Relaxed structures from a DFT study of the Mo-terminated A15 Mo3Al(001) / 7 atomic planes of N-terminated rock-salt TiN(111) / Mo-terminated A15 Mo3Al(001) junction

They can include metastable forms and reference structures, such as a clean host or a free molecule. Learned potentials proposed many of the starting structures, and made any amorphous part.

The stack (26 Al, 78 Mo, 40 N and 30 Ti atoms), relaxed in r2SCAN under constraints:
174
Lattice="5.0252 0 0 0 14.88 0 0 0 42" pbc="T T F"
Al 0.004 0.002 6.5
Mo 2.517 1.24 6.5
Mo 2.517 3.724 6.5
Al 0.004 4.962 6.5
Mo 2.517 6.2 6.5
Mo 2.517 8.684 6.5
Al 0.004 9.922 6.5
Mo 2.517 11.16 6.5
Mo 2.517 13.644 6.5
Mo 0.004 2.482 7.731
Mo 0.004 7.442 7.731
Mo 0.004 12.402 7.731
Mo 1.262 0.002 8.96
Mo 3.772 0.002 8.96
Al 2.517 2.482 8.96
Mo 1.262 4.962 8.96
Mo 3.772 4.962 8.96
Al 2.517 7.442 8.96
Mo 1.262 9.922 8.96
Mo 3.772 9.922 8.96
Al 2.517 12.402 8.96
Mo 0.003 2.491 10.209
Mo 0.003 7.423 10.169
Mo 0.004 12.407 10.216
Al 5.018 0.006 11.322
Al 0.006 9.925 11.307
Mo 2.514 1.257 11.419
Al 0.006 4.949 11.402
Mo 2.516 6.188 11.412
Mo 2.519 8.668 11.379
Mo 2.521 11.168 11.404
Mo 2.513 13.632 11.41
Mo 2.521 3.717 11.472
Mo 0 7.442 12.737
Mo 5.012 2.478 12.885
Mo 0.015 12.376 12.877
Mo 1.26 0.001 13.635
Mo 1.27 9.871 13.638
Mo 3.756 0.009 13.676
Mo 3.77 9.867 13.66
Mo 1.272 4.996 13.806
Mo 3.742 4.989 13.795
Al 2.508 7.443 13.831
Al 2.489 2.486 14.035
Al 2.527 12.386 14.036
Mo 4.93 7.607 15.461
Mo 4.89 1.844 15.703
Mo 4.946 13.665 15.814
Mo 4.914 10.683 15.884
Mo 2.321 0.235 15.99
Mo 2.343 9.246 15.967
Al 2.451 6.003 16.055
N 4.144 0.271 17.03
N 1.558 7.597 16.982
N 1.552 1.756 17.07
N 4.143 3.203 17.097
N 4.048 6.252 17.085
N 4.132 9.158 17.05
N 4.117 12.174 17.118
N 1.587 13.63 17.137
N 1.64 4.773 17.21
N 1.578 10.689 17.15
Ti 0.834 3.255 18.122
Ti 3.271 1.763 18.216
Ti 3.349 4.606 18.231
Ti 0.705 6.197 18.215
Ti 0.818 12.166 18.237
Ti 0.747 0.244 18.329
Ti 3.267 7.701 18.308
Ti 0.744 9.149 18.283
Ti 3.264 10.702 18.266
Ti 3.283 13.605 18.279
N 2.439 0.255 19.506
N 4.946 1.754 19.523
N 2.455 3.219 19.486
N 4.967 4.714 19.481
N 2.428 6.223 19.515
N 4.923 7.69 19.51
N 2.425 9.197 19.502
N 4.944 10.674 19.533
N 2.455 12.165 19.536
N 4.945 13.636 19.518
Ti 4.109 0.262 20.741
Ti 1.647 1.766 20.749
Ti 1.588 4.706 20.713
Ti 4.126 6.218 20.743
Ti 1.558 7.728 20.741
Ti 4.13 3.253 20.758
Ti 4.082 9.152 20.766
Ti 1.639 10.652 20.774
Ti 4.148 12.171 20.755
Ti 1.572 13.652 20.777
N 0.787 0.255 21.983
N 3.291 1.754 22.007
N 0.801 3.259 21.99
N 3.283 4.694 21.967
N 0.706 6.203 21.967
N 3.265 7.722 21.985
N 0.786 9.163 22.005
N 3.29 10.67 22.02
N 0.789 12.168 22.003
N 3.279 13.648 21.989
Ti 2.414 6.203 22.99
Ti 2.462 0.222 23.242
Ti 4.989 1.76 23.163
Ti 4.989 10.664 23.174
Ti 2.454 12.204 23.247
Ti 2.44 3.274 23.302
Ti 2.44 9.138 23.342
Ti 4.912 13.649 23.295
Ti 4.91 4.735 23.391
Ti 4.908 7.678 23.4
N 4.012 6.207 24.311
N 4.148 0.249 24.375
N 1.617 4.759 24.402
N 1.614 7.655 24.413
N 4.146 12.178 24.382
N 1.607 13.656 24.421
N 1.602 1.797 24.47
N 4.189 3.266 24.462
N 4.187 9.154 24.476
N 1.599 10.624 24.478
Al 2.472 6.202 25.445
Mo 3.429 1.732 25.525
Mo 3.429 10.696 25.526
Mo 0.816 0.324 25.649
Mo 0.82 12.104 25.654
Mo 0.823 3.354 25.958
Mo 0.821 9.063 25.973
Al 3.197 13.656 27.509
Al 3.228 3.768 27.552
Al 3.227 8.664 27.559
Mo 4.471 6.215 27.696
Mo 1.971 1.291 27.851
Mo 4.47 1.286 27.884
Mo 1.981 6.218 27.862
Mo 1.971 11.145 27.855
Mo 4.468 11.146 27.885
Mo 0.701 3.718 28.723
Mo 0.7 8.712 28.725
Mo 0.685 13.658 28.665
Mo 3.21 0.011 30.124
Mo 3.21 2.512 30.121
Mo 3.213 4.972 30.097
Mo 3.211 7.461 30.1
Mo 3.209 9.922 30.122
Mo 3.209 12.423 30.126
Al 0.704 1.256 30.213
Al 0.665 6.216 30.161
Al 0.702 11.178 30.214
Mo 0.701 3.751 31.344
Mo 0.7 8.683 31.345
Mo 0.697 13.657 31.316
Mo 1.955 1.257 32.573
Mo 4.465 1.257 32.573
Al 3.21 3.737 32.573
Mo 1.955 6.217 32.573
Mo 4.465 6.217 32.573
Al 3.21 8.697 32.573
Mo 1.955 11.177 32.573
Mo 4.465 11.177 32.573
Al 3.21 13.657 32.573
Mo 0.697 3.737 33.802
Mo 0.697 8.697 33.802
Mo 0.697 13.657 33.802
Mo 3.21 0.019 35.033
Al 0.697 1.257 35.033
Mo 3.21 2.495 35.033
Mo 3.21 4.979 35.033
Al 0.697 6.217 35.033
Mo 3.21 7.455 35.033
Mo 3.21 9.939 35.033
Al 0.697 11.177 35.033
Mo 3.21 12.415 35.033

One of the parted halves (13 Al, 39 Mo, 40 N and 30 Ti atoms), relaxed in r2SCAN with the first 21 atoms held:
122
Lattice="5.0252 0 0 0 14.88 0 0 0 42" pbc="T T F"
Al 0 0.147 6.5
Mo 2.513 1.385 6.5
Mo 2.513 3.869 6.5
Al 0 5.107 6.5
Mo 2.513 6.345 6.5
Mo 2.513 8.829 6.5
Al 0 10.067 6.5
Mo 2.513 11.305 6.5
Mo 2.513 13.789 6.5
Mo 0 2.627 7.731
Mo 0 7.587 7.731
Mo 0 12.547 7.731
Mo 1.257 0.147 8.96
Mo 3.768 0.147 8.96
Al 2.513 2.627 8.96
Mo 1.257 5.107 8.96
Mo 3.768 5.107 8.96
Al 2.513 7.587 8.96
Mo 1.257 10.067 8.96
Mo 3.768 10.067 8.96
Al 2.513 12.547 8.96
Mo 5.023 2.646 10.189
Mo 5.022 7.566 10.189
Mo 0.003 12.547 10.216
Al 5.021 0.147 11.316
Al 5.021 10.066 11.315
Mo 2.512 1.401 11.41
Mo 2.509 3.863 11.428
Al 5.023 5.106 11.403
Mo 2.508 6.35 11.428
Mo 2.511 8.811 11.409
Mo 2.515 11.313 11.405
Mo 2.516 13.78 11.404
Mo 5.007 2.593 12.809
Mo 5.008 7.62 12.807
Mo 0.031 12.545 12.862
Mo 1.265 0.156 13.644
Mo 1.265 10.054 13.644
Mo 3.763 0.175 13.675
Mo 3.763 10.036 13.676
Mo 1.284 5.107 13.775
Mo 3.708 5.104 13.751
Al 2.479 2.642 13.976
Al 2.481 7.568 13.975
Al 2.545 12.546 14.028
Mo 4.931 2.228 15.53
Mo 4.932 7.978 15.53
Mo 4.929 11.013 15.874
Mo 4.932 14.075 15.873
Mo 2.303 0.604 16.004
Mo 2.304 9.601 16.006
Al 0.016 5.103 16.128
N 4.14 0.668 17.037
N 4.141 9.535 17.037
N 1.556 2.13 17.071
N 4.178 3.643 17.079
N 4.179 6.561 17.08
N 1.557 8.073 17.071
N 4.133 12.542 17.126
N 1.559 5.102 17.226
N 1.599 11.086 17.152
N 1.602 13.995 17.151
Ti 3.319 2.175 18.205
Ti 3.217 5.1 18.213
Ti 3.318 8.027 18.205
Ti 0.742 0.635 18.336
Ti 0.827 3.539 18.255
Ti 0.826 6.663 18.257
Ti 0.741 9.566 18.336
Ti 3.275 11.084 18.285
Ti 0.827 12.541 18.27
Ti 3.274 13.997 18.286
N 2.445 0.631 19.518
N 4.945 2.134 19.54
N 2.473 3.612 19.506
N 4.975 5.101 19.538
N 2.474 6.591 19.507
N 4.945 8.069 19.54
N 2.445 9.572 19.518
N 4.951 11.065 19.55
N 2.465 12.542 19.56
N 4.952 14.018 19.551
Ti 4.125 0.66 20.772
Ti 1.611 2.135 20.762
Ti 4.126 3.612 20.768
Ti 1.613 5.101 20.773
Ti 4.127 6.593 20.769
Ti 1.612 8.068 20.764
Ti 4.126 9.544 20.772
Ti 1.619 11.043 20.824
Ti 4.135 12.542 20.8
Ti 1.618 14.041 20.823
N 0.783 0.634 21.923
N 3.295 2.126 21.918
N 0.788 3.619 21.912
N 3.3 5.101 21.907
N 0.788 6.584 21.912
N 3.295 8.076 21.92
N 0.783 9.568 21.923
N 3.29 11.052 21.939
N 0.789 12.541 21.938
N 3.29 14.03 21.938
Ti 2.431 3.613 23.449
Ti 4.946 5.1 23.446
Ti 2.431 6.588 23.45
Ti 2.43 0.637 23.466
Ti 4.942 2.126 23.453
Ti 4.943 8.074 23.454
Ti 2.431 9.564 23.467
Ti 4.941 11.05 23.478
Ti 2.428 12.54 23.484
Ti 4.94 14.031 23.478
N 1.61 2.129 24.248
N 4.127 3.615 24.243
N 1.615 5.1 24.244
N 4.127 6.585 24.244
N 1.611 8.071 24.249
N 4.126 0.643 24.259
N 4.126 9.558 24.26
N 1.612 11.048 24.27
N 4.129 12.54 24.27
N 1.612 14.033 24.27

One of the parted halves (12 Al and 36 Mo atoms), relaxed in r2SCAN with the first 21 atoms held:
48
Lattice="5.0252 0 0 0 14.88 0 0 0 42" pbc="T T F"
Mo 1.983 1.635 32.554
Mo 4.494 1.635 32.554
Al 3.238 4.115 32.554
Mo 1.983 6.595 32.554
Mo 4.494 6.595 32.554
Al 3.238 9.075 32.554
Mo 1.983 11.555 32.554
Mo 4.494 11.555 32.554
Al 3.238 14.035 32.554
Mo 0.725 4.115 33.783
Mo 0.725 9.075 33.783
Mo 0.725 14.035 33.783
Mo 3.238 0.397 35.015
Al 0.725 1.635 35.015
Mo 3.238 2.873 35.015
Mo 3.238 5.357 35.015
Al 0.725 6.595 35.015
Mo 3.238 7.833 35.015
Mo 3.238 10.317 35.015
Al 0.725 11.555 35.015
Mo 3.238 12.793 35.015
Mo 0.721 4.116 26.581
Mo 0.723 9.081 26.581
Mo 0.726 14.034 26.581
Al 3.234 4.115 27.51
Al 3.236 9.075 27.51
Al 3.238 14.036 27.51
Mo 1.978 1.633 27.711
Mo 4.494 1.638 27.711
Mo 1.977 6.594 27.71
Mo 4.494 6.596 27.711
Mo 1.978 11.554 27.71
Mo 4.495 11.557 27.71
Mo 0.723 4.115 28.868
Mo 0.724 9.075 28.868
Mo 0.725 14.035 28.868
Mo 3.237 0.391 30.073
Al 0.724 1.635 30.122
Mo 3.237 2.88 30.074
Mo 3.237 5.351 30.073
Al 0.724 6.595 30.122
Mo 3.237 7.84 30.073
Mo 3.237 10.311 30.073
Al 0.725 11.555 30.122
Mo 3.237 12.8 30.073
Mo 0.725 4.115 31.385
Mo 0.725 9.075 31.385
Mo 0.725 14.036 31.385
